Relaxed structures: amorphous Hf75Ta20La5 oxide

A learned potential made each cell by melting and quenching, and DFT then relaxed it at 0 K.

A cell of the glass, with its volume free (Hf24La2O66Ta6), relaxed in r2SCAN+rVV10:
98
Lattice="10.7448 0 0 0 10.7448 0 0 0 10.7448" pbc="T T T"
O 0.274 5.205 0.237
O 10.203 1.254 0.35
Hf 4.716 3.68 0.477
O 10.166 7.643 0.584
Hf 8.202 1.021 0.747
Hf 10.525 9.725 0.668
O 2.363 3.762 0.772
Ta 3.501 0.735 0.908
O 4.368 5.636 0.953
La 7.02 6.126 1.099
O 7.07 8.643 1.058
O 6.386 3.9 1.546
O 2.13 6.625 1.594
O 1.926 1.378 1.666
O 4.187 10.139 2.018
O 6.642 0.634 2.11
O 4.327 2.366 2.059
O 8.601 2.479 2.121
Hf 0.107 6.373 2.057
O 1.098 9.347 2.063
O 9.162 10.373 2.123
O 9.08 5.48 2.324
Hf 5.868 9.346 2.565
O 5.605 7.3 2.696
Hf 2.172 3.102 2.821
Hf 3.788 6.418 2.788
O 0.661 4.502 2.882
Hf 6.471 2.53 3.037
Hf 9.521 3.786 3.424
O 0.169 2.123 3.74
O 3.451 4.652 3.685
O 0.044 7.399 3.778
Hf 9.408 0.566 3.866
O 7.521 4.189 3.929
O 3.374 8.033 3.949
Hf 1.524 8.969 4.001
O 7.901 1.79 4.396
O 2.789 2.304 4.53
O 5.763 9.647 4.527
O 0.215 10.37 4.662
O 5.452 2.153 4.766
O 2.687 10.328 5.087
O 9.675 4.603 5.343
O 5.631 4.86 5.375
O 8.403 10.312 5.357
Hf 1.318 1.214 5.495
O 8.227 6.693 5.46
Hf 6.662 0.548 5.57
Hf 4.112 3.592 5.575
Ta 7.472 4.931 5.713
Hf 10.446 6.749 5.679
O 1.506 7.808 5.782
Hf 4.125 9.072 5.822
O 10.212 1.981 6.276
O 1.003 5.477 6.526
O 1.822 2.879 6.725
O 4.418 7.295 6.73
O 5.171 10.474 6.814
O 9.821 8.25 6.876
O 7.921 3.66 7.12
Hf 10.674 3.77 7.126
O 3.517 4.973 7.102
O 0.96 0.187 7.225
Hf 2.41 6.8 7.328
O 7.192 1.143 7.406
O 4.786 2.77 7.409
O 6.811 5.901 7.428
Hf 8.072 7.486 7.419
La 9.414 10.722 7.641
O 2.818 8.951 7.664
O 9.554 5.719 7.863
O 7.295 9.207 7.926
O 3.383 0.866 8.07
Hf 5.421 0.989 8.393
Hf 2.923 2.915 8.412
Hf 5.022 5.84 8.429
Ta 2.058 10.32 8.655
O 9.776 3.009 8.951
Ta 7.876 3.697 9.042
O 1.301 4.162 8.954
O 1.024 6.825 9.041
O 3.435 6.822 9.187
O 8.592 7.6 9.421
O 1.651 1.679 9.543
O 3.79 4.411 9.524
O 0.393 9.779 9.499
O 6.174 4.442 9.64
O 6.039 7.289 9.65
Ta 10.042 6.358 9.662
O 7.362 2.11 9.946
Ta 6.957 8.963 9.881
O 5.723 10.361 9.898
O 4.371 1.884 10.207
O 8.621 5.004 10.228
O 8.547 10.166 10.214
O 2.892 10.21 10.44
Hf 0.509 2.886 10.488
Hf 2.361 5.655 10.457

A cell of the glass, with its volume free (Hf24LaO67Ta7), relaxed in r2SCAN+rVV10:
99
Lattice="10.8165 0 0 0 10.8165 0 0 0 10.8165" pbc="T T T"
O 5.326 6.186 0.32
Hf 1.743 8.343 0.267
O 6.531 3.935 0.499
Hf 3.738 0.817 0.599
La 10.54 0.78 0.59
O 5.814 0.894 0.796
O 3.147 4.767 0.847
O 2.517 10.035 1.163
O 3.499 7.509 1.281
O 10.593 9.25 1.316
O 0.897 5.264 1.404
Ta 8.789 8.445 1.355
O 8.783 4.912 1.488
O 5.24 9.177 1.453
O 2.692 2.114 1.583
Hf 7.905 2.942 1.594
O 7.345 7.082 1.569
O 9.855 2.564 1.996
O 1.525 7.832 2.342
Hf 2.695 5.939 2.612
O 7.941 9.596 2.56
Hf 6.214 10.614 2.573
O 4.159 0.401 2.749
Hf 10.533 4.334 2.671
O 9.609 7.426 2.763
Hf 3.463 9.016 2.818
O 7.328 1.423 2.888
Hf 7.782 5.978 3.317
O 0.116 0.111 3.409
O 7.415 3.887 3.355
Hf 3.293 2.226 3.515
Hf 0.235 8.847 3.485
O 0.975 2.948 3.615
O 3.518 4.316 3.63
O 1.157 5.576 3.876
O 3.527 7.279 3.937
O 5.925 5.854 3.963
O 9.46 5.028 4.231
O 5.44 9.648 4.251
O 5.161 2.542 4.407
O 2.076 9.245 4.378
Ta 0.432 1.465 4.659
Hf 7.219 2.392 4.68
O 7.908 7.342 4.82
O 2.307 1.235 4.91
O 9.286 1.968 5.017
Hf 4.967 4.613 5.078
O 10.696 7.672 5.159
Hf 0.078 5.56 5.546
O 9.43 9.831 5.619
O 7.112 0.605 5.773
Hf 2.732 7.875 5.859
O 6.808 3.92 6.089
O 3.771 5.871 6.141
Ta 8.994 8.05 6.107
Ta 5.745 9.792 6.12
O 0.894 3.831 6.343
O 4.491 8.484 6.502
O 0.225 0.999 6.62
Hf 8.958 0.666 6.709
O 1.485 6.5 6.816
O 4.075 3.426 6.869
O 9.412 6.121 6.86
O 4.737 0.301 6.964
O 7.22 8.798 6.968
O 1.927 9.406 7.091
Hf 2.55 4.742 7.256
O 9.052 2.621 7.679
O 2.126 1.997 7.975
Hf 7.365 3.786 7.991
Hf 4.168 1.825 8.088
O 9.553 8.268 8.062
Hf 0.222 2.726 8.178
Ta 1.571 10.708 8.352
O 8.104 10.796 8.381
O 6.33 2.113 8.53
O 0.573 4.765 8.612
Hf 10.082 6.416 8.827
O 6.015 4.862 8.952
O 10.784 0.901 9.061
Hf 7.845 8.839 9.069
O 3.082 4.855 9.191
O 8.631 5.023 9.211
O 3.168 0.231 9.384
O 6.571 7.375 9.548
O 0.945 9.562 9.711
O 5.922 9.732 9.689
O 3.421 8.2 9.753
Hf 6.975 0.736 9.922
O 4.228 2.414 10.077
O 0.891 6.657 10.137
O 0.742 3.063 10.335
Hf 4.73 4.356 10.434
O 8.977 7.342 10.384
Ta 1.538 4.759 10.473
Hf 7.378 5.797 10.717
Ta 5.01 8.072 10.656
O 8.414 1.779 10.784
O 8.312 9.879 10.773

A cell of the glass, with its volume free (Hf24La2O66Ta6), relaxed in r2SCAN+rVV10:
98
Lattice="10.8984 0 0 0 10.8984 0 0 0 10.8984" pbc="T T T"
O 8.684 8.369 0.06
O 0.469 2.36 0.19
O 8.468 2.766 0.28
Hf 5.505 6.254 0.308
O 2.889 3.643 0.376
Hf 3.814 9.669 0.581
O 10.396 0.144 0.835
O 3.989 7.631 0.807
Ta 6.73 3.063 0.856
O 0.844 7.607 1.093
O 4.666 2.247 1.389
Hf 0.716 3.991 1.399
La 7.408 9.954 1.36
Hf 1.211 0.899 1.608
O 5.264 4.591 1.638
O 6.453 6.906 1.945
O 2.263 10.031 1.912
O 2.208 5.359 2.005
O 5.13 10.166 2.04
O 6.918 1.486 2.071
O 7.564 4.313 2.129
Ta 3.58 3.861 2.323
O 2.011 2.677 2.439
O 10.428 5.189 2.582
O 10.437 2.54 2.654
Hf 0.804 6.892 3.001
Hf 5.13 0.942 3.109
Hf 9.01 3.728 3.395
Hf 6.272 5.601 3.433
O 2.752 7.743 3.442
O 0.904 0.409 3.533
O 7.491 9.263 3.535
O 4.167 5.203 3.714
O 4.143 2.659 3.85
O 0.276 8.565 3.793
Hf 2.003 9.594 4.004
O 3.743 10.763 4.207
O 8.094 6.495 4.455
Hf 10.858 1.692 4.69
O 8.813 1.953 4.693
O 7.302 4.132 4.678
O 6.061 0.766 4.855
O 1.404 6.162 4.874
O 5.574 6.876 4.936
Hf 3.504 6.677 4.989
Ta 7.495 8.278 5.05
O 9.969 4.232 5.106
O 1.432 2.908 5.353
Hf 3.599 2.82 5.808
O 2.839 8.97 5.859
O 8.931 9.034 5.9
O 0.075 0.304 5.998
Hf 7.242 1.893 6.071
Hf 0.83 4.702 6.056
O 6.001 9.016 6.067
Hf 4.539 10.553 6.121
O 3.082 4.801 6.16
Hf 8.366 5.226 6.169
O 5.471 3.072 6.427
O 3.27 1.098 6.604
O 7.541 6.874 7.1
O 3.671 7.045 7.119
O 10.153 5.549 7.152
Hf 9.855 10.24 7.247
O 8.307 0.686 7.342
O 7.741 3.661 7.329
O 5.807 0.779 7.37
Hf 5.701 7.616 7.627
O 0.97 9.433 7.786
O 5.346 5.492 7.888
Ta 2.538 8.542 7.936
O 1.369 4.329 8
O 4.295 9.371 7.999
Hf 3.222 5.242 8.219
Hf 5.995 3.713 8.406
O 7.122 9.095 8.414
O 9.697 8.503 8.507
O 3.916 3.307 8.61
O 1.814 6.82 8.763
Hf 6.651 0.044 8.979
O 10.465 0.287 9.032
O 9.868 2.95 8.971
Hf 10.508 4.782 9.017
Ta 8.25 7.623 9.312
O 8.897 5.878 9.525
O 6.275 7.239 9.648
O 5.918 2.09 9.933
O 2.501 8.796 9.995
O 3.823 5.699 10.102
O 8.152 0.362 10.277
Ta 9.763 1.544 10.252
O 6.398 4.507 10.331
Hf 3.814 2.199 10.364
La 0.081 9.246 10.361
O 5.434 10.248 10.41
O 0.698 5.22 10.655
O 2.722 0.636 10.893
Hf 2.263 6.764 10.863

A cell of the glass, with its volume free (Hf24LaO67Ta7), relaxed in r2SCAN+rVV10:
99
Lattice="10.6795 0 0 0 10.6795 0 0 0 10.6795" pbc="T T T"
O 9.662 6.349 0.124
Ta 2.422 8.023 0.099
Hf 2.706 3.922 0.29
Hf 8.533 4.48 0.329
O 6.014 7.117 0.301
O 1.615 5.986 0.359
O 9.462 9.833 0.53
O 4.061 2.48 0.604
O 9.354 2.586 0.648
Hf 8.031 7.864 0.843
O 5.024 10.133 0.871
O 6.595 3.739 1.3
O 0.895 8.279 1.261
Hf 5.529 5.509 1.49
O 3.604 8.019 1.493
O 0.477 0.784 1.643
La 2.848 0.773 1.563
O 1.481 3.485 1.807
O 7.613 5.963 1.869
Hf 0.278 6.42 1.936
O 3.606 4.838 2.055
O 9.773 4.689 2.164
O 7.219 8.997 2.174
Hf 10.207 9.704 2.356
Hf 10.271 2.564 2.469
O 9.531 7.72 2.529
Hf 5.278 8.868 2.519
O 5.31 6.856 2.986
O 9.329 0.717 3.25
O 4.073 10.402 3.345
O 3.605 2.481 3.472
O 1.236 9.498 3.497
Ta 2.606 4.147 3.603
Hf 8.266 5.104 3.646
O 1.173 5.63 3.701
O 8.637 3.139 3.762
O 6.269 1.435 3.873
O 0.913 2.631 3.973
Ta 4.513 1.15 4.532
O 6.435 4.902 4.486
O 5.625 8.777 4.538
Ta 8.087 1.289 4.632
O 3.815 5.25 4.613
O 9.424 5.966 5.031
Hf 5.048 6.854 4.958
O 2.58 0.702 5.195
Ta 2.003 9.516 5.17
O 7.828 10.227 5.167
O 3.294 8.029 5.295
O 2.108 3.828 5.604
O 7.038 7.143 5.645
Hf 0.828 1.923 5.826
Hf 0.656 5.516 5.796
O 5.131 0.072 6.042
O 9.488 1.699 5.979
O 0.417 10.396 6.003
O 4.559 2.622 6.102
O 0.999 7.893 6.068
O 7.169 2.251 6.15
Hf 6.123 4.012 6.239
Hf 6.604 9.194 6.326
O 10.579 3.808 6.65
O 7.895 4.753 6.864
Ta 8.41 6.659 6.877
O 8.819 8.603 7.018
O 2.181 5.8 7.187
O 5.031 7.713 7.179
Hf 2.963 7.672 7.434
O 2.43 9.606 7.372
O 1.985 2.007 7.461
Hf 3.04 3.835 7.457
O 4.864 5.038 7.467
O 10.238 6.343 7.482
Hf 0.048 9.017 7.51
Hf 5.52 1.363 7.593
Hf 8.838 2.976 7.571
O 6.723 10.44 7.972
O 6.655 2.925 8.282
O 7.357 6.916 8.367
O 4.161 2.588 8.709
Hf 2.419 0.548 8.804
O 9.185 1.583 8.837
O 0.447 10.481 8.823
O 4.455 0.083 8.914
O 1.152 7.731 8.934
O 1.878 4.287 9.134
Hf 5.56 6.372 9.07
O 9.582 4.312 9.224
Hf 0.401 5.711 9.239
O 3.71 7.359 9.357
O 6.922 4.887 9.837
O 7.359 8.993 10.011
Ta 6.064 10.311 9.997
O 1.577 1.741 10.218
Hf 5.729 3.13 10.179
Hf 10.261 0.898 10.331
O 6.673 1.325 10.34
O 4.499 4.938 10.351
O 2.495 9.853 10.412

A cell of the glass, with its volume free (Hf24La2O66Ta6), relaxed in r2SCAN+rVV10:
98
Lattice="10.7489 0 0 0 10.7489 0 0 0 10.7489" pbc="T T T"
Ta 8.917 7.877 0.02
O 2.584 2.626 0.138
O 9.851 9.712 0.188
O 1.173 0.359 0.345
Hf 9.457 3.647 0.557
O 0.7 4.523 0.643
O 4.932 7.024 0.628
O 2.608 8.915 0.559
O 7.426 8.928 0.823
La 3.644 0.529 1.027
O 5.881 1.507 1.213
O 8.36 1.846 1.18
Hf 10.066 0.626 1.339
O 5.065 9.447 1.283
Ta 1.891 3.391 1.729
Hf 5.237 5.248 1.757
O 9.451 7.503 1.755
O 9.233 4.898 2.143
O 0.029 2.546 2.171
Hf 3.526 8.154 2.151
O 3.414 4.39 2.312
O 6.359 3.785 2.629
O 2.461 1.789 2.694
O 1.875 7.036 2.66
Hf 6.736 9.47 2.665
O 6.735 6.406 2.787
Hf 10.66 6.48 2.877
O 8.256 0.065 3
Hf 6.937 1.834 3.08
O 0.006 10.509 3.071
O 4.361 6.445 3.224
O 3.017 9.892 3.248
O 1.075 4.657 3.292
Hf 7.761 4.908 3.624
O 5.071 8.628 3.613
O 5.734 0.292 3.668
O 8.543 2.919 3.922
Hf 1.661 0.428 4.063
O 7.657 8.485 4.148
Hf 10.419 3.505 4.219
Hf 2.786 5.577 4.15
O 10.358 7.819 4.319
O 9.549 5.514 4.473
Hf 9.429 9.577 4.58
Ta 5.846 7.163 4.725
O 0.874 2.128 4.925
O 6.412 2.433 5.179
Hf 4.598 10.031 5.163
O 3.068 3.978 5.299
O 6.795 5.578 5.291
O 1.634 6.635 5.414
O 0.522 10.135 5.511
O 4.249 6.405 5.63
O 2.997 0.586 5.732
O 5.798 8.52 5.981
O 0.187 4.337 6.06
Hf 10.305 6.535 6.149
O 8.531 0.147 6.16
O 3.159 8.96 6.195
Hf 1.715 3.119 6.616
La 5.114 4.195 6.591
O 9.4 8.52 6.555
O 5.594 0.319 6.665
Hf 7.273 1.682 6.807
Hf 2.734 7.168 7.06
Hf 1.702 10.255 7.097
O 7.911 3.512 7.391
O 8.815 6.069 7.405
O 0.984 1.434 7.474
O 3.525 2.628 7.578
O 0.86 6.43 7.714
O 3.493 5.487 7.945
Ta 8.915 9.874 7.862
Hf 4.444 0.983 8.127
O 1.931 8.616 8.343
O 6.073 5.387 8.446
O 5.952 2.26 8.468
O 10.669 10.132 8.462
O 1.299 3.714 8.626
Ta 7.946 4.981 8.639
O 8.062 0.744 8.668
O 4.745 7.787 8.908
O 2.701 0.282 8.993
O 7.86 8.845 9.06
Hf 1.254 1.839 9.454
Hf 0.882 5.498 9.489
O 9.692 4.818 9.627
Ta 4.399 5.976 9.602
O 5.458 0.001 9.727
O 10.723 7.439 10.101
Hf 1.076 9.225 10.111
O 7.642 3.592 10.207
O 7.806 6.482 10.205
Hf 5.847 8.812 10.224
Hf 6.962 1.712 10.252
O 10.24 2.024 10.321
O 2.621 6.133 10.27
O 4.964 4.515 10.69

A cell of the glass, with its volume free (Hf24La2O66Ta6), relaxed in r2SCAN+rVV10:
98
Lattice="10.585 0 0 0 10.585 0 0 0 10.585" pbc="T T T"
O 7.982 3.974 0.066
Hf 2.779 6.293 0.075
La 8.341 9.372 0.122
Ta 9.092 5.742 0.409
O 5.87 8.841 0.403
O 3.081 4.291 0.497
O 5.392 0.976 0.699
Hf 6.206 4.856 0.714
O 4.904 6.407 0.726
O 2.735 1.856 1.319
O 9.537 7.366 1.304
O 10.288 10.047 1.359
O 8.308 1.289 1.49
O 1.456 5.621 1.632
O 5.319 3.378 1.656
Hf 1.509 3.577 1.703
O 9.875 4.317 1.674
O 3.718 9.872 1.786
Hf 0.707 8.301 1.916
O 2.76 7.595 1.962
Hf 4.749 8.104 2.067
O 7.447 5.17 2.343
Hf 6.179 1.739 2.366
Hf 2.714 0.672 2.944
Hf 9.862 0.624 3.033
O 0.835 2.046 2.996
O 2.821 4.043 3.409
Ta 8.973 4.542 3.409
Hf 2.521 6.104 3.416
O 4.505 6.526 3.434
O 6.245 8.589 3.405
O 1.115 9.963 3.375
O 4.497 1.442 3.461
O 0.781 7.244 3.592
O 8.79 2.605 3.662
O 8.895 9.59 3.711
O 7.055 0.816 4.008
O 8.977 6.311 4.108
O 6.066 3.282 4.201
O 0.226 4.482 4.177
Ta 7.284 9.553 4.707
Hf 4.072 3.101 4.785
La 6.338 6.232 4.846
O 3.091 9.187 4.873
O 2.526 1.565 4.974
O 0.019 0.804 5.195
Hf 7.457 2.339 5.298
Hf 0.809 2.821 5.33
O 8.037 4.433 5.315
O 2.097 6.184 5.408
Hf 0.007 6.385 5.358
Hf 1.252 9.791 5.559
O 5.623 10.111 5.724
O 7.482 8.04 5.822
O 10.486 8.337 5.818
O 4.711 4.852 6.033
O 9.378 2.653 6.132
O 2.525 3.64 6.256
O 4.649 7.384 6.35
O 8.314 10.475 6.438
Ta 4.222 9.215 6.492
O 4.821 2.338 6.596
O 0.178 4.596 6.777
O 9.234 6.427 6.973
O 2.728 10.419 7.03
Hf 3.198 6.051 7.073
Ta 8.742 4.434 7.191
O 7.245 2.904 7.263
Hf 8.906 8.454 7.314
Hf 3.055 1.784 7.415
O 0.952 2.068 7.439
Hf 9.662 1.09 7.47
O 2.274 7.961 7.507
O 0.26 10.021 7.569
Hf 5.607 4.031 7.745
O 7.127 5.344 7.723
O 4.912 9.264 8.368
O 9.466 3.149 8.556
O 4.687 5.873 8.56
O 7.384 8.43 8.628
Hf 0.954 3.913 8.666
O 2.049 5.648 8.77
O 2.869 3.168 8.871
Ta 1.29 8.818 8.933
O 4.157 1.132 9.061
O 9.931 8.439 9.116
Hf 5.696 7.526 9.321
O 8.95 0.754 9.363
O 10.148 5.389 9.569
O 5.589 3.686 9.703
O 2.111 10.205 9.827
O 3.658 8.024 9.97
Hf 4.176 10.068 10.219
O 7.388 6.454 10.405
Hf 9.172 2.385 10.536
Hf 4.09 2.59 10.536
O 0.551 2.898 10.515
O 1.22 7.713 10.535
